Orthorhombic PdNO2F6 from first principles

This crystal was modelled from PtNO2F6 (C2/m; itself a constructed crystal) by replacing Pt by Pd.

How was it computed?
VASP relaxed the cell in r2SCAN+D3(BJ), with PBE PAW potentials (N, O, F, Pd), a 520 eV cutoff, Gaussian smearing of 0.1 eV. A copy was also relaxed with rev-vdW-DF2 (VASP).

Computing times, on virtual CPUs of a shared Intel Xeon server
Method | k-points | One run
r2SCAN+D3(BJ) (VASP) | 7×7×6 | not given
r2SCAN+D3(BJ) (GPAW) | 7×7×6 | 7.1 min on 8 CPUs
rev-vdW-DF2 (VASP) | 7×7×6 | not given
MN15-L (VASP) | 7×7×6 | not given
SCAN (VASP) | 7×7×6 | not given
HSE06+D3(BJ) (VASP) | 4×4×4 | not given
PBEsol+DMFT (w2dynamics) | 8×8×6 | not given
One run is the wall time to compute the 10-atom cell from scratch, at fixed geometry with those k-points, plus any analysis of its bands, orbitals and charges, which differs between methods. DMFT's k-points and times are for primitive cells, which can have fewer atoms, and one run covers its bands and all the iterations of its loop.

r2SCAN+D3(BJ) often misses the gap of magnetic compounds like this one. The density of states is a broadened average over interpolated bands, and can be 20% or more from the value at the Fermi level itself. The spins were started parallel, and another order may lie lower.

Where are the atoms?
The crystal is orthorhombic (Cmmm). Its primitive cell in JSON:
{"lattice_angstrom": [[3.2305, -3.4257, 0.0123], [3.2305, 3.4257, 0.0123], [-0.0208, 0.0, 5.4854]], "species": ["N", "O", "O", "F", "F", "F", "F", "F", "F", "Pd"], "fractional": [[0.5, 0.5, 0.5], [0.325, 0.325, 0.5], [0.675, 0.675, 0.5], [0.2905, 0.2905, 0.0], [0.7095, 0.7095, 0.0], [0.808, 0.192, 0.246], [0.192, 0.808, 0.754], [0.808, 0.192, 0.754], [0.192, 0.808, 0.246], [0.0, 0.0, 0.0]]}

What does the calculation predict?
Formation energy (eV/atom): r2SCAN+D3(BJ) gives −0.939, rev-vdW-DF2 gives −0.931
Spin moment per atom (μB): r2SCAN+D3(BJ) gives 0.10, rev-vdW-DF2 gives 0.10
Volume per atom (Å³): r2SCAN+D3(BJ) gives 12.14, rev-vdW-DF2 gives 12.61
Density of states at E_F (states/eV per atom): r2SCAN+D3(BJ) gives 0.52, rev-vdW-DF2 gives 0.67

It has no band gap in r2SCAN+D3(BJ), and the states at the Fermi level are mainly F p and Pd d. Dynamical mean-field theory (PBEsol+DMFT in w2dynamics; U = 5.2 eV and J = 0.7 eV on Pd d; a static U of 12 eV on F p and 6 eV on N p and 8 eV on O p) describes the paramagnet at 600 K. Such results depend on U and J, and some true Mott insulators stay metals. The paramagnet is a bad metal, in which d electrons of Pd scatter too strongly to form quasiparticles, so it has no mass enhancement. It has unscreened d moments of up to 0.7 μB.